Relaxed structures: amorphous Si53H36N11 at 2.211 g/cm³

A learned potential made each cell by melting and quenching, and DFT then relaxed it at 0 K.

A cell of the glass, at a fixed density (H49N15Si72), relaxed in r2SCAN+rVV10:
136
Lattice="11.9665 0 0 0 11.9665 0 0 0 11.9665" pbc="T T T"
H 11.226 10.359 0.146
Si 4.015 4.268 0.181
Si 8.784 4.709 0.248
Si 7.998 8.404 0.338
H 0.804 7.626 0.399
Si 5.952 9.559 0.443
H 5.805 1.641 0.451
Si 2.6 11.931 0.565
H 3.226 1.301 0.676
H 1.348 9.386 0.742
Si 7.271 6.307 0.937
H 11.867 1.064 1.005
Si 11.488 7.196 1.011
Si 8.402 0.396 1.099
Si 5.363 2.771 1.319
Si 9.087 2.756 1.449
Si 11.474 2.403 1.486
Si 1.991 4.727 1.549
Si 4.161 8.483 1.589
Si 9.876 8.748 1.653
Si 6.337 11.422 1.688
H 5.065 0.195 1.891
Si 2.082 9.515 2.019
H 2.107 3.322 2.067
N 2.294 11.227 2.115
H 11.247 11.557 2.35
Si 9.884 10.95 2.394
Si 7.183 3.47 2.61
Si 11.94 5.698 2.699
H 9.443 8.031 2.899
Si 9.829 4.854 3.005
Si 6.772 5.738 3.092
N 0.048 2.442 3.169
Si 4.911 7.085 3.247
Si 2.88 6.055 3.324
H 6.275 10.892 3.294
Si 4.429 2.249 3.356
N 1.113 9.044 3.401
H 7.919 0.662 3.549
N 2.86 1.536 3.48
H 7.153 8.874 3.63
Si 2.603 11.852 3.64
Si 1.06 7.32 3.817
H 0.327 11.879 3.761
Si 1.581 2.602 3.97
H 4.311 3.574 4.02
Si 10.655 3.044 4.131
Si 7.218 1.811 4.219
H 9.729 1.87 4.193
H 2.016 3.977 4.195
N 5.538 1.252 4.279
Si 8.58 6.205 4.404
N 3.794 10.963 4.528
N 1.01 11.59 4.485
Si 5.403 11.569 4.607
Si 8.131 8.491 4.709
Si 9.564 10.334 4.681
Si 0.701 9.844 4.845
H 0.518 7.461 5.201
H 11.126 3.323 5.5
H 5.64 3.752 5.474
Si 4.673 7.628 5.477
N 11.092 9.815 5.492
N 1.354 2.051 5.593
H 11.028 0.683 5.738
Si 3.276 5.652 5.69
Si 3.558 9.698 5.764
Si 0.518 0.635 5.932
N 1.857 9.612 6.095
Si 8.337 1.793 6.256
H 9.393 2.815 6.404
H 0.766 4.485 6.381
Si 7.841 5.694 6.527
H 1.735 7.499 6.517
Si 8.699 11.493 6.528
H 4.08 1.339 6.581
Si 6.794 7.789 6.564
H 10.93 5.613 6.723
Si 6.383 11.125 6.682
Si 6.141 4.172 6.811
Si 1.244 3.182 6.868
N 2.06 6.591 6.868
H 4.014 10.309 7.039
H 1.232 6.037 7.101
H 9.922 8.079 7.076
Si 10.657 9.364 7.127
H 6.034 9.757 7.116
N 0.947 11.87 7.44
Si 5.01 0.824 7.625
H 2.534 3.248 7.577
Si 9.82 5.454 7.711
Si 1.399 10.216 7.666
Si 6.782 2.247 7.832
N 0.03 2.421 7.829
N 9.614 10.618 7.755
H 3.81 8.133 7.988
H 11.161 2.952 8.051
N 0.095 9.173 8.111
H 9.895 4.062 8.224
Si 4.553 4.925 8.264
Si 3.201 6.804 8.263
Si 0.267 0.96 8.669
H 0.702 4.617 8.737
H 2.449 10.078 8.686
H 9.628 2.043 8.904
Si 6.677 7.993 8.91
H 10.891 0.489 9.018
Si 8.297 2.058 9.549
Si 6.277 5.796 9.542
Si 10.252 6.769 9.545
Si 0.14 8.114 9.514
H 4.529 10.411 9.547
Si 9.353 10.5 9.512
Si 4.029 1.199 9.685
H 1.117 1.151 9.846
Si 3.601 3.513 9.915
H 2.876 0.321 9.986
Si 1.49 4.457 10.004
Si 8.631 8.374 10.053
H 0.513 11.011 10.148
Si 1.975 6.786 10.192
Si 5.11 9.222 10.233
Si 7.578 4.052 10.392
H 6.575 11.676 10.55
Si 8.014 0.045 10.692
H 5.05 0.927 10.718
H 11.916 8.95 10.726
Si 11.162 11.112 10.833
H 6.361 3.371 10.965
H 10.967 0.57 11.226
Si 3.742 7.715 11.394
Si 10.693 5.652 11.492
Si 5.347 6.056 11.627
H 1.349 0.097 11.774
H 3.501 10.982 11.826
Si 0.326 4.047 11.927

A cell of the glass, at a fixed density (H49N15Si72), relaxed in r2SCAN+rVV10:
136
Lattice="11.9665 0 0 0 11.9665 0 0 0 11.9665" pbc="T T T"
H 5.342 0.32 0.034
Si 8.733 1.009 0.127
H 4.365 8.497 0.103
Si 4.109 2.516 0.153
N 5.899 2.596 0.152
H 6.407 7.778 0.248
N 10.382 0.64 0.334
Si 0.15 3.366 0.365
N 7.83 11.54 0.418
H 7.214 5.118 0.493
N 2.749 10.577 0.452
Si 8.521 9.957 0.748
Si 8.484 5.802 0.805
Si 11.451 7.123 0.806
H 1.754 0.927 0.96
Si 6.238 11.712 0.981
N 8.369 2.263 1.259
Si 6.593 8.803 1.337
N 5.545 10.199 1.276
H 9.324 4.788 1.492
Si 0.589 5.273 1.532
Si 6.697 2.411 1.712
Si 3.879 10.258 1.726
N 3.476 2.298 1.763
H 8.159 6.903 1.775
H 0.102 0.188 2.137
Si 10.61 0.298 2.061
H 0.612 9.641 2.13
Si 4.915 5.63 2.152
N 6.276 0.849 2.33
Si 2.469 0.834 2.485
Si 2.62 5.598 2.494
Si 11.489 8.712 2.537
Si 9.459 2.214 2.629
Si 11.435 3.449 2.584
N 3.717 8.776 2.573
H 1.458 11.673 2.562
Si 9.697 10.195 2.651
N 3.767 11.675 2.696
Si 5.182 7.823 2.842
Si 2.958 3.422 3.014
H 9.898 5.795 3.044
Si 6.36 4.12 3.278
H 7.673 4.838 3.331
Si 5.137 0.37 3.503
Si 1.108 2.351 3.747
H 8.576 2.168 3.821
H 1.677 9.729 3.916
Si 2.797 8.764 4.045
H 11.963 11.595 4.011
H 4.561 1.485 4.274
H 5.393 7.964 4.294
H 7.116 6.916 4.425
Si 8.092 9.896 4.353
Si 10.032 6.217 4.452
Si 2.055 6.608 4.45
Si 11.922 7.511 4.503
H 10.741 1.657 4.729
Si 8.29 7.637 4.948
Si 5.928 10.783 4.991
Si 11.2 0.298 5.099
H 9.435 3.169 5.082
H 5.605 6.251 5.068
Si 3.614 3.331 5.249
H 6.471 1.86 5.433
Si 5.921 3.241 5.429
Si 9.936 4.339 5.815
Si 3.952 9.644 5.794
Si 9.416 11.098 5.838
Si 1.554 2.492 6.016
Si 3.1 5.405 6.127
Si 5.183 6.26 6.479
H 8.386 2.037 6.563
Si 0.295 8.472 6.599
Si 0.78 0.403 6.762
H 3.4 0.512 6.82
Si 1.934 10.321 6.849
Si 0.008 4.126 6.892
Si 10.236 9.438 7.134
Si 6.365 11.54 7.128
Si 8.349 0.687 7.163
Si 8.47 7.983 7.219
Si 6.454 4.549 7.27
H 2.376 5.259 7.411
Si 4.8 8.266 7.446
H 4.854 2.27 7.592
Si 4.507 0.842 7.74
Si 8.681 4.61 7.728
Si 11.904 6.387 7.82
Si 6.75 9.385 7.973
H 0.116 0.431 8.091
H 2.156 10.477 8.307
H 5.794 3.946 8.44
H 8.809 3.351 8.515
Si 9.639 6.481 8.649
H 10.34 2.052 8.81
Si 11.461 3.193 8.977
H 4.099 4.777 8.96
H 2.444 3.094 9.224
Si 3.279 7.84 9.166
Si 9.202 0.902 9.281
H 0.607 2.29 9.344
H 2.553 9.118 9.32
Si 10.407 9.959 9.331
Si 1.556 6.268 9.493
H 5.925 2.322 9.555
H 11.827 9.649 9.651
Si 2.965 4.35 9.818
N 10.263 11.649 9.812
Si 4.384 0.224 9.931
H 0.981 0.727 9.983
H 6.453 7.305 9.99
H 3.753 10.845 9.967
Si 6.889 8.727 10.129
H 5.831 0.017 10.168
H 7.378 4.041 10.423
N 8.244 1.572 10.529
Si 6.854 2.685 10.642
N 0.922 0.061 10.752
Si 10.683 4.312 10.832
Si 9.081 8.8 10.838
H 5.858 5.403 10.943
H 1.088 8.946 10.857
H 5.901 9.533 10.881
H 9.379 3.621 10.955
Si 9.836 6.61 11.08
N 3.523 1.155 11.156
Si 11.279 11.645 11.22
N 3.659 4.029 11.387
Si 3.607 7.426 11.413
Si 1.28 7.574 11.41
Si 2.288 0.114 11.761
H 1.26 2.566 11.77
Si 4.669 5.411 11.827
H 2.378 9.781 11.903
H 11.423 10.321 11.865

A cell of the glass, at a fixed density (H49N15Si72), relaxed in r2SCAN+rVV10:
136
Lattice="11.9665 0 0 0 11.9665 0 0 0 11.9665" pbc="T T T"
H 3.235 5.088 0.07
H 5.286 2.402 0.174
Si 10.363 0.419 0.35
Si 2.584 0.105 0.366
H 6.556 8.052 0.401
Si 3.505 8.663 0.42
Si 10.329 2.682 0.495
Si 7.071 6.656 0.488
H 6.286 0.358 0.658
Si 2.874 6.34 0.71
Si 0.358 11.161 0.706
Si 7.229 10.195 0.82
H 3.223 3.132 0.909
Si 10.345 7.658 1.022
Si 8.215 3.297 1.062
N 4.201 7.329 1.266
H 2.763 9.613 1.284
Si 0.313 5.426 1.469
H 8.574 4.595 1.73
Si 8.69 11.679 1.781
H 4.795 3.068 2.024
N 1.825 6.056 2.027
N 10.932 6.385 2.049
Si 8.921 9.242 2.065
Si 11.742 3.297 2.161
Si 4.103 11.794 2.241
H 0.815 2.249 2.294
Si 7.473 1.666 2.522
Si 5.691 10.016 2.557
Si 7.058 5.943 2.756
Si 4.7 7.855 2.811
Si 5.101 1.886 2.862
H 6.669 4.509 2.867
H 0.652 8.958 2.915
Si 0.594 10.437 2.892
H 10.762 0.748 3.126
H 2.154 3.221 3.298
Si 10.182 6.238 3.627
Si 2.401 6.301 3.614
N 5.748 6.729 3.606
N 3.231 7.829 3.745
N 8.42 6.324 3.782
Si 2.386 11.58 3.776
H 1.798 0.977 3.927
Si 10.591 3.936 4.03
Si 7.591 9.439 3.971
N 3.605 5.128 4.097
Si 11.066 11.666 4.146
Si 8.698 2.593 4.22
N 4.335 2.313 4.399
Si 3.085 3.516 4.4
H 1.228 6.249 4.515
H 9.517 1.388 4.634
Si 4.947 5.867 4.911
Si 10.813 8.147 4.878
H 0.302 8.392 5.009
Si 9.503 10.211 4.961
Si 7.895 7.416 5.096
H 2.758 11.143 5.146
H 5.177 0.013 5.274
H 6.902 4.666 5.267
Si 3.466 8.34 5.37
H 4.33 9.542 5.355
H 7.623 0.301 5.599
N 5.997 4.769 5.726
Si 4.741 1.342 5.768
Si 11.572 3.019 5.875
H 6.755 7.023 5.94
H 2.169 8.615 5.995
H 6.233 10.015 6.017
Si 7.682 1.717 6.058
N 4.283 6.979 6.064
Si 11.729 0.699 6.163
Si 1.715 3.816 6.312
H 1.185 0.451 6.547
N 6.067 2.059 6.593
Si 9.713 7.191 6.622
H 3.575 1.236 6.666
H 1.079 7.101 6.836
N 10.41 3.634 7.048
H 1.008 9.907 6.971
Si 5.858 3.704 7.097
Si 9.15 10.631 7.201
Si 6.93 9.919 7.333
Si 0.944 5.75 7.44
H 4.435 3.785 7.477
Si 9.194 2.497 7.598
Si 10.553 5.27 7.632
H 3.368 9.589 7.66
Si 4.57 6.914 7.761
Si 10.312 0.559 8.136
Si 10.203 8.823 8.167
H 4.545 5.534 8.251
H 7.735 6.933 8.27
Si 0.432 9.557 8.289
H 3.194 11.607 8.267
Si 1.823 2.916 8.413
Si 6.578 7.868 8.409
Si 3.209 8.525 8.688
H 6.85 0.755 8.802
Si 7.577 3.647 8.806
Si 6.172 11.262 9.024
N 1.537 8.493 9.136
H 0.378 10.839 9.074
Si 11.925 1.881 9.33
Si 4.038 0.13 9.419
Si 1.849 5.009 9.447
H 4.79 3.198 9.644
Si 9.281 5.036 9.627
Si 3.58 2.348 9.716
H 3.228 5.449 9.731
H 6.324 5.178 9.834
H 4.063 9.04 9.789
H 6.439 8.134 9.873
Si 7.401 1.698 10.157
H 2.002 11.169 10.195
Si 9.254 0.235 10.297
Si 9.413 8.863 10.328
H 0.554 1.04 10.432
Si 10.91 3.672 10.483
H 4.574 6.494 10.644
Si 0.957 7.802 10.633
Si 7.736 10.451 10.572
N 2.912 11.291 10.665
H 3.286 10.342 10.765
Si 0.273 5.538 11.044
Si 5.618 5.542 11.088
Si 9.041 6.76 11.244
Si 5.574 1.085 11.511
H 5.055 4.298 11.641
N 2.389 7.618 11.585
H 4.523 9.44 11.642
Si 11.425 9.225 11.652
Si 2.54 2.371 11.81
H 1.151 2.894 11.755
H 7.396 3.713 11.852

A cell of the glass, at a fixed density (H49N15Si72), relaxed in r2SCAN+rVV10:
136
Lattice="11.9665 0 0 0 11.9665 0 0 0 11.9665" pbc="T T T"
Si 9.583 10.676 0.317
Si 3.689 6.762 0.487
Si 1.533 11.23 0.654
Si 9.216 5.912 0.755
N 1.462 4.21 0.897
Si 11.766 8.965 0.88
N 1.412 9.531 0.99
Si 3.136 4.615 1.069
N 8.467 11.723 1.103
Si 6.838 11.171 1.188
Si 3.748 11.678 1.157
H 10.679 1.039 1.305
Si 6.588 8.707 1.277
H 6.577 1.693 1.539
Si 7.216 4.733 1.495
H 0.69 0.053 1.568
H 0.517 1.861 1.567
H 11.708 7.649 1.557
N 10.632 10.064 1.551
Si 5.688 6.518 1.683
Si 2.593 8.468 1.695
H 3.839 1.048 1.813
H 8.702 2.343 1.75
Si 9.338 1.022 1.93
Si 0.495 3.272 2.007
Si 10.628 4.661 2.129
Si 8.622 7.703 2.214
Si 4.432 9.734 2.271
H 4.609 2.606 2.351
Si 6.087 2.79 2.437
H 6.19 11.724 2.406
H 5.256 6.446 3.109
Si 10.038 9.36 3.052
H 0.677 10.671 3.158
H 1.94 0.774 3.372
H 4.032 0.926 3.444
Si 8.767 4.326 3.387
Si 1.421 7.572 3.428
Si 3.387 4.611 3.519
H 7.171 10.53 3.612
Si 0.079 5.697 3.652
H 6.592 8.147 3.712
H 4.723 4.169 3.94
N 4.684 9.84 4.003
N 6.479 2.438 4.124
Si 1.19 11.688 4.091
Si 9.335 0.701 4.204
Si 1.302 3.744 4.155
Si 8.47 6.434 4.209
Si 8.479 10.544 4.317
N 4.368 0.659 4.365
Si 11.74 8.767 4.614
Si 8.11 2.598 4.741
Si 3.051 6.609 4.713
Si 5.619 8.625 4.693
H 4.609 7.381 4.802
Si 3.979 11.088 4.954
Si 10.582 6.775 5.091
N 2.289 10.825 5.137
Si 11.384 0.674 5.231
Si 5.244 1.866 5.196
H 10.52 3.639 5.244
H 5.973 4.904 5.328
H 2.429 1.8 5.617
H 4.378 2.993 5.612
Si 11.743 2.912 5.724
Si 7.053 5.739 5.935
Si 1.45 9.627 6.086
N 6.303 8.826 6.241
H 4.684 10.974 6.213
Si 7.964 9.417 6.3
H 8.868 8.249 6.421
H 11.167 11.792 6.432
N 8.103 2.691 6.481
H 8.239 0.122 6.705
N 5.822 1.209 6.685
Si 2.506 7.586 6.716
Si 2.549 1.481 7.055
Si 7.456 1.265 7.187
H 1.59 0.391 7.321
Si 10.6 6.299 7.295
Si 6.104 7.381 7.279
Si 8.054 4.179 7.373
H 1.003 10.234 7.369
H 4.25 9.476 7.478
H 8.167 10.188 7.538
Si 4.613 0.809 7.879
Si 0.742 6.807 7.922
Si 11.834 3.065 8.044
H 9.773 0.646 8.233
Si 4.048 6.922 8.348
H 0.064 11.845 8.309
Si 4.706 10.513 8.43
Si 2.166 3.207 8.538
Si 10.043 4.457 8.539
H 1.365 5.658 8.637
Si 11.135 0.954 8.748
H 7.41 1.288 8.651
Si 9.522 7.509 8.937
Si 4.127 4.648 9.026
Si 6.579 4.713 9.114
N 0.554 8.053 9.114
Si 7.299 7.034 9.192
H 11.131 10.443 9.175
H 7.972 10.869 9.441
H 1.583 0.413 9.632
H 8.953 2.551 9.566
Si 11.122 9.031 9.567
Si 6.609 10.351 9.744
H 11.032 0.879 10.217
Si 4.6 1.517 10.166
Si 2.319 1.571 10.175
H 2.168 10.378 10.313
H 1.908 4.544 10.43
Si 3.613 10.075 10.382
Si 10.077 5.867 10.509
Si 4.246 7.872 10.491
H 7.729 0.774 10.634
H 10.689 3.27 10.748
Si 0.557 7.403 10.709
Si 8.25 2.141 10.819
N 11.798 5.874 10.936
Si 6.479 8.357 10.884
N 11.6 3.191 11.17
Si 4.491 3.68 11.206
N 11.441 8.672 11.225
Si 6.794 3.881 11.296
Si 0.728 4.468 11.328
H 10.392 11.404 11.296
H 0.884 11.482 11.318
Si 5.303 11.573 11.32
H 1.863 7.334 11.364
H 11.791 2.246 11.463
H 1.833 1.853 11.553
H 8.829 9.606 11.585
H 9.37 2.091 11.775

A cell of the glass, at a fixed density (H49N15Si72), relaxed in r2SCAN+rVV10:
136
Lattice="11.9665 0 0 0 11.9665 0 0 0 11.9665" pbc="T T T"
Si 3.951 2.106 0.109
Si 6.574 6.63 0.085
Si 4.984 0.063 0.314
H 10.2 6.036 0.342
Si 8.309 10.358 0.28
Si 7.239 0.48 0.504
H 1.858 3.669 0.731
H 5.277 3.819 0.722
H 5.707 5.654 0.739
N 2.89 7.938 0.704
H 9.671 3.919 0.918
H 4.995 9.431 0.888
Si 10.54 0.959 1.058
H 7.182 3.857 1.149
N 4.527 3.318 1.207
Si 1.611 5.039 1.167
H 7.363 7.303 1.172
N 0.074 7.799 1.154
H 11.603 8.704 1.306
Si 0.805 0.929 1.546
Si 11.024 6.44 1.501
Si 1.183 10.672 1.615
H 4.635 11.438 1.63
N 0.103 5.152 1.987
N 2.97 5.53 2.142
H 2.553 10.32 2.055
Si 3.252 7.237 2.243
Si 5.429 9.13 2.28
H 2.666 2.812 2.405
Si 7.7 9.533 2.391
Si 7.198 4.147 2.597
Si 4.149 4.272 2.59
H 8.425 6.141 2.607
H 10.167 6.945 2.575
N 4.909 7.516 2.555
Si 6.799 1.156 2.711
H 5.319 1.208 2.849
N 8.528 5.177 2.897
N 5.708 4.922 3.013
H 8.429 8.37 2.955
Si 9.879 0.097 3.057
H 10.563 3.282 3.052
H 4.625 10.045 3.122
H 3.294 0.099 3.247
Si 1.475 2.383 3.168
N 7.454 2.627 3.329
Si 11.817 4.061 3.289
Si 11.438 10.234 3.279
N 2.417 8.048 3.537
Si 5.659 6.471 3.702
H 0.168 6.918 3.676
H 8.982 5.161 3.801
Si 0.738 8.268 3.822
H 2.978 8.851 3.823
Si 7.801 11.371 3.798
H 3.77 3.646 3.863
H 7.024 6.906 4.001
H 0.043 1.631 4.263
H 7.733 2.611 4.303
H 9.879 7.499 4.426
H 5.921 8.759 4.391
H 2.026 1.917 4.455
Si 3.881 0.155 4.599
H 5.196 11.443 4.639
H 2.444 5.769 4.72
Si 10.624 1.415 4.755
Si 10.327 8.848 4.837
H 4.803 6.464 4.923
H 4.118 1.541 5.05
H 8.843 3.926 5.183
H 10.578 6.143 5.333
Si 11.547 5.018 5.402
N 0.118 8.512 5.534
Si 11.012 11.301 5.581
H 3.331 3.106 5.735
H 8.589 6.713 5.713
Si 9.987 3.318 5.921
H 5.679 4.215 5.906
Si 6.138 8.882 5.852
H 0.666 1.443 6.011
Si 1.756 5.693 6.03
Si 7.351 10.848 6.048
H 0.132 7.704 6.165
Si 2.781 10.889 6.241
Si 0.668 10.011 6.437
Si 7.407 7.032 6.549
Si 9.387 9.943 6.608
Si 2.491 3.681 6.806
Si 4.12 9.166 6.945
H 4.989 2.347 6.993
Si 6.11 5.164 6.969
Si 1.072 1.959 7.329
Si 2.77 7.298 7.496
H 11.865 6.736 7.672
Si 2.624 0.408 8.035
Si 9.25 2.817 8.011
H 3.392 3.871 7.961
Si 6.457 11.805 8.007
Si 4.735 1.436 8.136
N 0.346 9.47 8.053
Si 4.587 6.208 8.409
H 10.547 4.999 8.482
Si 10.646 9.725 8.525
Si 7.691 4.478 8.551
Si 11.293 1.983 8.835
Si 8.022 7.013 8.84
Si 5.296 9.965 8.845
Si 8.316 0.86 8.892
Si 11.408 6.121 8.942
Si 1.584 8.726 9.002
H 2.67 9.727 9.042
Si 10.324 11.839 9.391
Si 5.964 7.822 9.491
Si 10.009 7.823 9.727
Si 3.517 4.841 9.93
Si 4.647 2.839 10.01
Si 1.147 5.099 10.2
H 3.335 7.803 10.21
Si 2.074 11.743 10.216
Si 6.722 3.689 10.465
N 0.967 8.653 10.637
Si 0.097 3.071 10.691
Si 4.064 10.634 10.726
Si 8.188 5.439 10.822
Si 8.104 1.961 10.923
N 5.589 7.738 11.194
H 9.875 7.99 11.194
H 7.607 9.565 11.189
H 3.864 5.363 11.292
Si 0.637 10.279 11.322
Si 4.001 8.416 11.434
Si 1.746 1.658 11.558
Si 10.417 11.116 11.582
N 1.294 5.96 11.7
Si 10.035 2.888 11.888
Si 1.326 7.635 11.965

A cell of the glass, at a fixed density (H49N15Si72), relaxed in r2SCAN+rVV10:
136
Lattice="11.9665 0 0 0 11.9665 0 0 0 11.9665" pbc="T T T"
H 5.944 9.23 0
Si 9.527 6.331 0.085
Si 3.951 0.982 0.213
N 8.113 11.503 0.313
Si 10.451 4.251 0.467
Si 6.396 11.475 0.459
H 4.091 8.338 0.599
H 0.308 1.405 0.71
Si 1.067 6.64 0.815
Si 2.557 11.119 0.795
H 8.27 6.241 0.88
Si 3.972 4.819 1.025
Si 6.164 5.633 0.951
Si 9.305 0.582 1.123
Si 6.951 3.5 1.385
Si 0.57 4.437 1.497
Si 10.959 7.308 1.58
Si 9.08 2.88 1.711
H 6.102 8.614 1.713
Si 3.495 9.178 1.664
Si 3.72 2.626 1.823
H 5.912 11.336 1.849
H 1.683 11.716 1.842
H 3.154 5.716 1.859
Si 10.745 9.574 2.017
H 7.526 10.068 2.244
Si 6.447 7.411 2.475
H 4.552 9.694 2.549
Si 2.04 7.691 2.643
H 0.752 1.476 2.716
Si 1.599 2.684 2.73
Si 8.609 9.351 2.928
H 8.199 5.119 3.02
N 10.52 6.351 2.988
N 8.081 7.69 2.986
H 6.423 0.098 3.209
N 4.564 2.518 3.342
Si 6.271 2.468 3.347
H 0.956 8.46 3.334
Si 10.124 0.526 3.359
Si 11.46 4.964 3.485
H 6.288 5.026 3.63
Si 8.91 6.288 3.553
H 2.891 10.507 3.612
N 6.84 0.893 3.684
Si 10.225 2.905 3.724
Si 11.651 10.8 3.806
N 5.512 7.388 3.971
H 5.771 9.946 4.063
N 3.839 5.172 4.296
H 8.612 9.958 4.284
N 2.081 2.986 4.404
H 6.791 3.231 4.511
Si 3.73 3.461 4.484
Si 2.588 6.363 4.487
Si 5.438 5.768 4.581
Si 1.879 10.872 4.611
Si 8.151 0.614 4.786
H 10.072 8.354 4.756
H 4.373 11.368 4.804
H 2.076 0.323 5.034
Si 5.82 8.776 4.959
N 9.008 6.072 5.255
H 3.158 7.411 5.362
Si 0.627 5.47 5.48
H 7.196 8.716 5.497
Si 9.024 2.59 5.659
H 4.441 3.226 5.745
H 4.344 1.506 5.892
Si 9.739 7.515 5.93
Si 1.436 3.363 5.993
N 1.999 9.806 5.983
Si 10.804 10.836 5.999
Si 4.71 0.098 6.058
H 9.588 10.046 6.293
Si 8.587 4.794 6.397
N 4.914 8.99 6.419
Si 6.333 5.233 6.719
Si 6.929 11.869 6.737
H 3.434 5.622 6.825
H 8.776 8.19 6.812
Si 10.358 1.05 6.864
Si 3.252 9.069 6.941
Si 11.505 6.727 7.119
Si 0.749 10.157 7.193
H 3.85 11.592 7.172
Si 3.032 4.327 7.441
H 2.757 7.745 7.388
Si 0.406 1.934 7.495
H 6.267 6.432 7.575
H 7.076 7.992 7.61
Si 6.078 9.046 7.738
N 6.983 10.506 7.838
Si 5.239 3.576 7.867
Si 6.711 1.784 8.114
Si 10.08 5.195 8.198
H 3.234 9.884 8.173
H 9.212 9.28 8.433
H 4.185 6.452 8.61
Si 0.277 8.358 8.593
Si 1.214 11.947 8.572
Si 9.573 0.303 8.947
Si 11.76 3.689 8.917
Si 8.354 10.366 8.932
H 10.891 8.786 9.046
H 5.912 0.996 9.117
H 3.382 1.87 9.171
N 5.253 8.768 9.211
H 2.551 11.855 9.192
Si 1.738 4.988 9.308
H 8.675 7.705 9.364
H 4.759 11.368 9.489
Si 4.829 7.168 9.729
Si 8.343 2.099 9.848
Si 8.77 6.316 9.874
Si 5.432 3.955 10.121
Si 11.489 11.545 10.136
Si 4.721 10.077 10.189
H 11.487 6.417 10.397
Si 0.946 6.921 10.357
H 1.369 1.774 10.528
Si 2.818 2.088 10.531
Si 10.413 2.957 10.589
Si 6.554 5.898 10.607
H 3.334 9.762 10.596
H 3.784 7.315 10.782
Si 3.247 4.294 10.891
H 11.284 8.492 11.259
Si 8.548 10.084 11.282
Si 6.541 2.322 11.38
Si 10.843 9.869 11.61
N 5.775 10.144 11.555
H 1.658 10.863 11.606
N 5.642 0.867 11.738
Si 11.14 1.113 11.761
H 7.998 8.828 11.885
